Relaxed structures from a DFT study of SiH(CH3)3 adsorbed on Ir(111) precovered with 7.8 CH3 per nm²

They can include metastable forms and reference structures, such as a clean host or a free molecule. Learned potentials proposed many of the starting structures, and made any amorphous part.

A slab (C11H34Ir96Si), relaxed in rev-vdW-DF2 with the first 64 atoms held:
142
Lattice="10.9144 0 0 -5.4572 9.4522 0 0 0 32.5" pbc="T T F"
Ir 1.364 0.788 6
Ir 4.093 0.788 6
Ir 6.822 0.788 6
Ir 9.55 0.788 6
Ir 0 3.151 6
Ir 2.729 3.151 6
Ir 5.457 3.151 6
Ir 8.186 3.151 6
Ir -1.364 5.514 6
Ir 1.364 5.514 6
Ir 4.093 5.514 6
Ir 6.822 5.514 6
Ir -2.729 7.877 6
Ir 0 7.877 6
Ir 2.729 7.877 6
Ir 5.457 7.877 6
Ir 0 0 8.228
Ir 2.729 0 8.228
Ir 5.457 0 8.228
Ir 8.186 0 8.228
Ir -1.364 2.363 8.228
Ir 1.364 2.363 8.228
Ir 4.093 2.363 8.228
Ir 6.822 2.363 8.228
Ir -2.729 4.726 8.228
Ir 0 4.726 8.228
Ir 2.729 4.726 8.228
Ir 5.457 4.726 8.228
Ir -4.093 7.089 8.228
Ir -1.364 7.089 8.228
Ir 1.364 7.089 8.228
Ir 4.093 7.089 8.228
Ir 0 1.575 10.456
Ir 2.729 1.575 10.456
Ir 5.457 1.575 10.456
Ir 8.186 1.575 10.456
Ir -1.364 3.938 10.456
Ir 1.364 3.938 10.456
Ir 4.093 3.938 10.456
Ir 6.822 3.938 10.456
Ir -2.729 6.301 10.456
Ir 0 6.301 10.456
Ir 2.729 6.301 10.456
Ir 5.457 6.301 10.456
Ir -4.093 8.665 10.456
Ir -1.364 8.665 10.456
Ir 1.364 8.665 10.456
Ir 4.093 8.665 10.456
Ir 1.364 0.788 12.684
Ir 4.093 0.788 12.684
Ir 6.822 0.788 12.684
Ir 9.55 0.788 12.684
Ir 0 3.151 12.684
Ir 2.729 3.151 12.684
Ir 5.457 3.151 12.684
Ir 8.186 3.151 12.684
Ir -1.364 5.514 12.684
Ir 1.364 5.514 12.684
Ir 4.093 5.514 12.684
Ir 6.822 5.514 12.684
Ir -2.729 7.877 12.684
Ir 0 7.877 12.684
Ir 2.729 7.877 12.684
Ir 5.457 7.877 12.684
Ir 2.722 0 14.921
Ir 8.18 0 14.92
Ir 1.383 2.365 14.919
Ir 4.09 2.351 14.902
Ir 6.839 2.365 14.919
Ir 9.548 2.351 14.902
Ir 0.014 4.716 14.901
Ir 2.723 4.726 14.921
Ir 5.472 4.716 14.901
Ir 8.18 4.726 14.921
Ir -4.075 7.091 14.92
Ir -1.367 7.077 14.902
Ir 1.382 7.09 14.92
Ir 4.091 7.077 14.902
Ir -5.443 9.442 14.901
Ir 0.014 9.442 14.901
Ir 0.016 1.567 17.038
Ir 5.472 1.567 17.038
Ir -1.36 3.924 17.039
Ir 4.098 3.925 17.039
Ir 0.015 6.293 17.039
Ir 5.472 6.292 17.039
Ir 4.098 8.649 17.038
Ir -1.36 8.65 17.038
Ir 2.771 1.564 17.191
Ir 8.228 1.563 17.185
Ir 1.343 3.933 17.188
Ir 6.8 3.933 17.193
Ir -2.687 6.291 17.188
Ir 2.771 6.291 17.191
Ir -4.115 8.661 17.193
Ir 1.343 8.662 17.188
C 8.582 1.546 19.276
C 3.12 1.56 19.286
C 1.021 3.918 19.283
C 6.477 3.92 19.29
C -2.342 6.29 19.282
C 3.109 6.291 19.286
C -4.444 8.652 19.29
C 1.005 8.669 19.282
H 0.455 0.094 19.605
H 5.927 0.125 19.595
H 9.133 0.645 19.582
H 3.691 0.671 19.592
H 9.162 2.43 19.578
H 3.677 2.457 19.595
H 0.472 3.015 19.59
H 5.911 3.026 19.594
H 0.447 4.801 19.598
H 5.917 4.812 19.607
H -1.766 5.405 19.588
H 3.675 5.401 19.597
H -1.791 7.19 19.593
H 3.666 7.186 19.596
H 0.411 7.795 19.581
H 5.904 7.76 19.594
H 2.145 1.552 19.787
H 7.611 1.565 19.784
H 2 3.929 19.775
H 7.454 3.912 19.785
H -3.317 6.274 19.783
H 2.131 6.287 19.783
H -3.466 8.646 19.786
H 1.978 8.634 19.785
H -1.318 3.686 21.41
H 0.254 6.431 21.42
H 1.689 3.768 22.182
C -1.591 3.885 22.458
H -2.551 4.422 22.459
C -0.057 6.556 22.469
H -1.006 7.114 22.471
H 9.168 2.913 22.951
H 0.702 7.178 22.968
C 1.392 3.944 23.228
Si -0.237 4.88 23.303
H 1.315 2.966 23.726
H 2.201 4.507 23.718
H -0.614 5.092 24.739

A slab (C11H34Ir96Si), relaxed in rev-vdW-DF2 with the first 64 atoms held:
142
Lattice="10.9144 0 0 -5.4572 9.4522 0 0 0 32.5" pbc="T T F"
Ir 1.364 0.788 6
Ir 4.093 0.788 6
Ir 6.822 0.788 6
Ir 9.55 0.788 6
Ir 0 3.151 6
Ir 2.729 3.151 6
Ir 5.457 3.151 6
Ir 8.186 3.151 6
Ir -1.364 5.514 6
Ir 1.364 5.514 6
Ir 4.093 5.514 6
Ir 6.822 5.514 6
Ir -2.729 7.877 6
Ir 0 7.877 6
Ir 2.729 7.877 6
Ir 5.457 7.877 6
Ir 0 0 8.228
Ir 2.729 0 8.228
Ir 5.457 0 8.228
Ir 8.186 0 8.228
Ir -1.364 2.363 8.228
Ir 1.364 2.363 8.228
Ir 4.093 2.363 8.228
Ir 6.822 2.363 8.228
Ir -2.729 4.726 8.228
Ir 0 4.726 8.228
Ir 2.729 4.726 8.228
Ir 5.457 4.726 8.228
Ir -4.093 7.089 8.228
Ir -1.364 7.089 8.228
Ir 1.364 7.089 8.228
Ir 4.093 7.089 8.228
Ir 0 1.575 10.456
Ir 2.729 1.575 10.456
Ir 5.457 1.575 10.456
Ir 8.186 1.575 10.456
Ir -1.364 3.938 10.456
Ir 1.364 3.938 10.456
Ir 4.093 3.938 10.456
Ir 6.822 3.938 10.456
Ir -2.729 6.301 10.456
Ir 0 6.301 10.456
Ir 2.729 6.301 10.456
Ir 5.457 6.301 10.456
Ir -4.093 8.665 10.456
Ir -1.364 8.665 10.456
Ir 1.364 8.665 10.456
Ir 4.093 8.665 10.456
Ir 1.364 0.788 12.684
Ir 4.093 0.788 12.684
Ir 6.822 0.788 12.684
Ir 9.55 0.788 12.684
Ir 0 3.151 12.684
Ir 2.729 3.151 12.684
Ir 5.457 3.151 12.684
Ir 8.186 3.151 12.684
Ir -1.364 5.514 12.684
Ir 1.364 5.514 12.684
Ir 4.093 5.514 12.684
Ir 6.822 5.514 12.684
Ir -2.729 7.877 12.684
Ir 0 7.877 12.684
Ir 2.729 7.877 12.684
Ir 5.457 7.877 12.684
Ir 0.018 0.001 14.919
Ir 5.475 0.002 14.919
Ir -1.35 2.353 14.901
Ir 1.358 2.363 14.921
Ir 4.107 2.353 14.901
Ir 6.815 2.363 14.921
Ir 0.018 4.727 14.92
Ir 2.726 4.713 14.902
Ir 5.475 4.728 14.92
Ir 8.183 4.714 14.902
Ir -1.35 7.078 14.901
Ir 1.359 7.089 14.92
Ir 4.107 7.078 14.901
Ir 6.815 7.089 14.921
Ir -2.731 9.44 14.902
Ir 2.726 9.44 14.902
Ir 2.734 1.561 17.039
Ir 8.19 1.561 17.039
Ir -1.35 3.93 17.039
Ir 4.108 3.929 17.039
Ir -2.724 6.287 17.039
Ir 2.733 6.286 17.038
Ir -1.35 8.656 17.038
Ir 4.108 8.656 17.038
Ir -0.022 1.57 17.187
Ir 5.436 1.57 17.192
Ir 1.406 3.928 17.19
Ir 6.863 3.928 17.189
Ir -0.022 6.298 17.189
Ir 5.435 6.297 17.193
Ir -4.05 8.653 17.191
Ir 1.407 8.652 17.185
C -0.345 1.554 19.282
C 5.112 1.556 19.29
C 1.746 3.926 19.286
C 7.209 3.926 19.282
C -0.358 6.305 19.282
C 5.107 6.289 19.29
C -3.702 8.65 19.286
C 1.761 8.636 19.276
H 2.311 0.095 19.595
H 7.799 0.067 19.578
H 10.023 0.65 19.589
H 4.546 0.663 19.593
H -0.921 2.436 19.596
H 4.552 2.449 19.606
H 2.312 3.036 19.596
H 7.784 3.04 19.588
H 2.304 4.822 19.596
H 7.76 4.825 19.593
H -0.952 5.431 19.583
H 4.541 5.396 19.594
H -0.893 7.214 19.596
H 4.548 7.183 19.605
H 2.311 7.734 19.582
H -3.13 7.762 19.592
H 6.089 1.549 19.785
H 0.634 1.568 19.774
H 0.768 3.924 19.782
H 6.234 3.911 19.784
H 0.616 6.27 19.785
H 6.085 6.283 19.786
H -4.677 8.64 19.786
H 0.79 8.656 19.784
H 8.178 1.324 21.416
H -1.069 4.01 21.416
H 0.275 1.285 22.163
C 7.921 1.535 22.465
H 6.983 2.111 22.471
C -1.357 4.144 22.47
H -2.282 4.741 22.489
H 7.728 0.57 22.959
H -0.565 4.73 22.959
C -0.006 1.473 23.212
Si 9.319 2.474 23.301
H -0.118 0.498 23.709
H 0.829 2.002 23.694
H 8.962 2.697 24.741

A slab (C11H34Ir96Si), relaxed in rev-vdW-DF2 with the first 64 atoms held:
142
Lattice="10.9144 0 0 -5.4572 9.4522 0 0 0 32.5" pbc="T T F"
Ir 1.364 0.788 6
Ir 4.093 0.788 6
Ir 6.822 0.788 6
Ir 9.55 0.788 6
Ir 0 3.151 6
Ir 2.729 3.151 6
Ir 5.457 3.151 6
Ir 8.186 3.151 6
Ir -1.364 5.514 6
Ir 1.364 5.514 6
Ir 4.093 5.514 6
Ir 6.822 5.514 6
Ir -2.729 7.877 6
Ir 0 7.877 6
Ir 2.729 7.877 6
Ir 5.457 7.877 6
Ir 0 0 8.228
Ir 2.729 0 8.228
Ir 5.457 0 8.228
Ir 8.186 0 8.228
Ir -1.364 2.363 8.228
Ir 1.364 2.363 8.228
Ir 4.093 2.363 8.228
Ir 6.822 2.363 8.228
Ir -2.729 4.726 8.228
Ir 0 4.726 8.228
Ir 2.729 4.726 8.228
Ir 5.457 4.726 8.228
Ir -4.093 7.089 8.228
Ir -1.364 7.089 8.228
Ir 1.364 7.089 8.228
Ir 4.093 7.089 8.228
Ir 0 1.575 10.456
Ir 2.729 1.575 10.456
Ir 5.457 1.575 10.456
Ir 8.186 1.575 10.456
Ir -1.364 3.938 10.456
Ir 1.364 3.938 10.456
Ir 4.093 3.938 10.456
Ir 6.822 3.938 10.456
Ir -2.729 6.301 10.456
Ir 0 6.301 10.456
Ir 2.729 6.301 10.456
Ir 5.457 6.301 10.456
Ir -4.093 8.665 10.456
Ir -1.364 8.665 10.456
Ir 1.364 8.665 10.456
Ir 4.093 8.665 10.456
Ir 1.364 0.788 12.684
Ir 4.093 0.788 12.684
Ir 6.822 0.788 12.684
Ir 9.55 0.788 12.684
Ir 0 3.151 12.684
Ir 2.729 3.151 12.684
Ir 5.457 3.151 12.684
Ir 8.186 3.151 12.684
Ir -1.364 5.514 12.684
Ir 1.364 5.514 12.684
Ir 4.093 5.514 12.684
Ir 6.822 5.514 12.684
Ir -2.729 7.877 12.684
Ir 0 7.877 12.684
Ir 2.729 7.877 12.684
Ir 5.457 7.877 12.684
Ir 0.019 0.002 14.92
Ir 5.475 0.001 14.919
Ir -1.35 2.353 14.901
Ir 1.358 2.363 14.921
Ir 4.107 2.353 14.901
Ir 6.816 2.363 14.921
Ir 0.018 4.728 14.92
Ir 2.726 4.714 14.902
Ir 5.475 4.727 14.92
Ir 8.184 4.714 14.902
Ir -1.35 7.078 14.901
Ir 1.358 7.088 14.921
Ir 4.107 7.078 14.901
Ir 6.816 7.089 14.921
Ir -2.731 9.44 14.902
Ir 2.727 9.44 14.902
Ir 2.733 1.561 17.038
Ir 8.191 1.561 17.038
Ir -1.349 3.93 17.039
Ir 4.108 3.929 17.039
Ir -2.723 6.286 17.039
Ir 2.733 6.287 17.039
Ir -1.349 8.655 17.038
Ir 4.108 8.656 17.038
Ir -0.022 1.571 17.194
Ir 5.436 1.569 17.188
Ir 1.406 3.927 17.189
Ir 6.863 3.926 17.19
Ir -0.021 6.297 17.193
Ir 5.436 6.298 17.187
Ir -4.049 8.654 17.191
Ir 1.407 8.655 17.185
C 5.1 1.542 19.282
C -0.35 1.559 19.291
C 1.752 3.919 19.283
C 7.203 3.918 19.286
C -0.344 6.292 19.291
C 5.114 6.295 19.282
C -3.701 8.648 19.286
C 1.762 8.661 19.276
H 2.32 0.088 19.595
H 7.762 0.114 19.585
H 4.559 0.634 19.584
H 9.999 0.666 19.594
H 4.513 2.417 19.593
H -0.909 2.452 19.606
H 2.313 3.025 19.59
H 7.77 3.027 19.593
H 2.317 4.81 19.592
H 7.76 4.813 19.599
H -0.911 5.4 19.596
H 4.53 5.414 19.586
H -0.902 7.186 19.605
H 4.576 7.2 19.6
H -3.136 7.755 19.592
H 2.35 7.782 19.575
H 0.628 1.553 19.786
H 6.074 1.565 19.784
H 0.776 3.923 19.784
H 6.225 3.91 19.782
H 0.633 6.285 19.785
H 6.093 6.267 19.773
H -4.676 8.647 19.787
H 0.791 8.632 19.785
H 4.392 3.821 21.416
H 2.804 6.548 21.414
H 5.822 6.5 22.159
H 3.156 3.128 22.489
C 4.1 3.695 22.47
H 1.589 5.809 22.482
C 2.546 6.354 22.467
H 4.873 3.083 22.958
H 2.388 7.327 22.955
C 5.537 6.321 23.208
Si 3.916 5.372 23.301
H 6.355 5.765 23.689
H 5.457 7.299 23.706
H 3.555 5.162 24.741

A slab (C11H34Ir96Si), relaxed in rev-vdW-DF2 with the first 64 atoms held:
142
Lattice="10.9144 0 0 -5.4572 9.4522 0 0 0 32.5" pbc="T T F"
Ir 1.364 0.788 6
Ir 4.093 0.788 6
Ir 6.822 0.788 6
Ir 9.55 0.788 6
Ir 0 3.151 6
Ir 2.729 3.151 6
Ir 5.457 3.151 6
Ir 8.186 3.151 6
Ir -1.364 5.514 6
Ir 1.364 5.514 6
Ir 4.093 5.514 6
Ir 6.822 5.514 6
Ir -2.729 7.877 6
Ir 0 7.877 6
Ir 2.729 7.877 6
Ir 5.457 7.877 6
Ir 0 0 8.228
Ir 2.729 0 8.228
Ir 5.457 0 8.228
Ir 8.186 0 8.228
Ir -1.364 2.363 8.228
Ir 1.364 2.363 8.228
Ir 4.093 2.363 8.228
Ir 6.822 2.363 8.228
Ir -2.729 4.726 8.228
Ir 0 4.726 8.228
Ir 2.729 4.726 8.228
Ir 5.457 4.726 8.228
Ir -4.093 7.089 8.228
Ir -1.364 7.089 8.228
Ir 1.364 7.089 8.228
Ir 4.093 7.089 8.228
Ir 0 1.575 10.456
Ir 2.729 1.575 10.456
Ir 5.457 1.575 10.456
Ir 8.186 1.575 10.456
Ir -1.364 3.938 10.456
Ir 1.364 3.938 10.456
Ir 4.093 3.938 10.456
Ir 6.822 3.938 10.456
Ir -2.729 6.301 10.456
Ir 0 6.301 10.456
Ir 2.729 6.301 10.456
Ir 5.457 6.301 10.456
Ir -4.093 8.665 10.456
Ir -1.364 8.665 10.456
Ir 1.364 8.665 10.456
Ir 4.093 8.665 10.456
Ir 1.364 0.788 12.684
Ir 4.093 0.788 12.684
Ir 6.822 0.788 12.684
Ir 9.55 0.788 12.684
Ir 0 3.151 12.684
Ir 2.729 3.151 12.684
Ir 5.457 3.151 12.684
Ir 8.186 3.151 12.684
Ir -1.364 5.514 12.684
Ir 1.364 5.514 12.684
Ir 4.093 5.514 12.684
Ir 6.822 5.514 12.684
Ir -2.729 7.877 12.684
Ir 0 7.877 12.684
Ir 2.729 7.877 12.684
Ir 5.457 7.877 12.684
Ir 0.018 0.001 14.92
Ir 5.476 0.002 14.92
Ir -1.35 2.352 14.901
Ir 1.358 2.362 14.92
Ir 4.108 2.352 14.901
Ir 6.816 2.363 14.922
Ir 0.018 4.728 14.919
Ir 2.727 4.714 14.901
Ir 5.476 4.728 14.92
Ir 8.184 4.714 14.902
Ir -1.35 7.079 14.901
Ir 1.359 7.09 14.921
Ir 4.108 7.079 14.901
Ir 6.816 7.089 14.921
Ir -2.731 9.44 14.902
Ir 2.726 9.44 14.903
Ir 2.733 1.56 17.038
Ir 8.191 1.561 17.039
Ir -1.349 3.93 17.038
Ir 4.109 3.93 17.038
Ir -2.724 6.287 17.039
Ir 2.734 6.287 17.038
Ir -1.349 8.656 17.039
Ir 4.108 8.655 17.039
Ir -0.021 1.57 17.19
Ir 5.435 1.571 17.194
Ir 1.406 3.927 17.178
Ir 6.865 3.927 17.191
Ir -0.022 6.298 17.189
Ir 5.435 6.297 17.194
Ir -4.05 8.653 17.191
Ir 1.408 8.653 17.191
C -0.349 1.559 19.286
C 5.106 1.563 19.291
C 1.761 3.922 19.266
C 7.215 3.922 19.285
C -0.349 6.291 19.285
C 5.107 6.285 19.291
C -3.703 8.65 19.286
C 1.754 8.647 19.286
H 2.311 0.094 19.595
H 7.773 0.089 19.595
H 4.538 0.673 19.595
H 10.004 0.664 19.593
H -0.914 2.449 19.599
H 4.55 2.459 19.606
H 2.329 3.03 19.57
H 7.783 3.032 19.592
H 2.325 4.815 19.572
H 7.775 4.817 19.595
H -0.924 5.404 19.586
H 4.543 5.39 19.595
H -0.901 7.188 19.602
H 4.545 7.176 19.607
H -3.134 7.76 19.592
H 2.32 7.755 19.593
H 0.628 1.558 19.784
H 6.084 1.555 19.787
H 0.788 3.919 19.769
H 6.24 3.917 19.786
H 0.627 6.276 19.782
H 6.084 6.28 19.787
H -4.679 8.643 19.786
H 0.779 8.644 19.786
H -0.852 3.956 21.455
H 1.891 2.384 21.805
H 1.933 5.514 21.764
C -0.933 3.988 22.552
H -1.499 4.894 22.817
C 1.745 5.511 22.849
C 1.711 2.423 22.891
H -1.525 3.116 22.868
H 1.202 6.435 23.099
H 1.151 1.518 23.172
H 2.689 2.384 23.394
Si 0.769 3.984 23.356
H 2.72 5.546 23.358
H 0.586 4.007 24.845
